Relaxed crystal structures

Hf3NiP2 (Pnma), relaxed in r2SCAN:
{"group": "Pnma", "cell": {"a": 10.374, "b": 3.612, "c": 10.35}, "sites": [["Hf", "4c", 0.0528, 0.25, 0.1212], ["Hf", "4c", 0.2037, 0.25, 0.7953], ["Hf", "4c", 0.3784, 0.25, 0.066], ["Ni", "4c", 0.129, 0.25, 0.3783], ["P", "4c", 0.3104, 0.25, 0.4954], ["P", "4c", 0.4712, 0.25, 0.812]]}

Th3NiSi2 (Pnma), relaxed in r2SCAN:
{"group": "Pnma", "cell": {"a": 11.893, "b": 4.123, "c": 11.468}, "sites": [["Th", "4c", 0.0546, 0.25, 0.1209], ["Th", "4c", 0.2119, 0.25, 0.7891], ["Th", "4c", 0.3814, 0.25, 0.0596], ["Ni", "4c", 0.133, 0.25, 0.3664], ["Si", "4c", 0.3019, 0.25, 0.4915], ["Si", "4c", 0.4701, 0.25, 0.814]]}

La3NiGe2 (Pnma), relaxed in r2SCAN:
{"group": "Pnma", "cell": {"a": 12.073, "b": 4.361, "c": 12.002}, "sites": [["La", "4c", 0.0627, 0.25, 0.1274], ["La", "4c", 0.2179, 0.25, 0.8041], ["La", "4c", 0.3848, 0.25, 0.0538], ["Ni", "4c", 0.1267, 0.25, 0.3657], ["Ge", "4c", 0.2995, 0.25, 0.4922], ["Ge", "4c", 0.4741, 0.25, 0.8107]]}

La3NiSn2 (Pnma), relaxed in r2SCAN:
{"group": "Pnma", "cell": {"a": 12.666, "b": 4.572, "c": 12.405}, "sites": [["La", "4c", 0.0608, 0.25, 0.1269], ["La", "4c", 0.2271, 0.25, 0.7994], ["La", "4c", 0.3841, 0.25, 0.0511], ["Ni", "4c", 0.1247, 0.25, 0.3632], ["Sn", "4c", 0.3007, 0.25, 0.4927], ["Sn", "4c", 0.4828, 0.25, 0.8086]]}

Sc3NiGe2 (Pnma), relaxed in r2SCAN:
{"group": "Pnma", "cell": {"a": 10.706, "b": 3.975, "c": 10.469}, "sites": [["Sc", "4c", 0.0556, 0.25, 0.1261], ["Sc", "4c", 0.2228, 0.25, 0.8021], ["Sc", "4c", 0.3781, 0.25, 0.0588], ["Ni", "4c", 0.1297, 0.25, 0.3653], ["Ge", "4c", 0.31, 0.25, 0.5004], ["Ge", "4c", 0.4873, 0.25, 0.8122]]}

Sc3NiAs2 (Pnma), relaxed in r2SCAN:
{"group": "Pnma", "cell": {"a": 10.511, "b": 3.868, "c": 10.685}, "sites": [["Sc", "4c", 0.0544, 0.25, 0.1245], ["Sc", "4c", 0.2123, 0.25, 0.8016], ["Sc", "4c", 0.3779, 0.25, 0.0585], ["Ni", "4c", 0.1365, 0.25, 0.3585], ["As", "4c", 0.3139, 0.25, 0.4968], ["As", "4c", 0.484, 0.25, 0.8137]]}
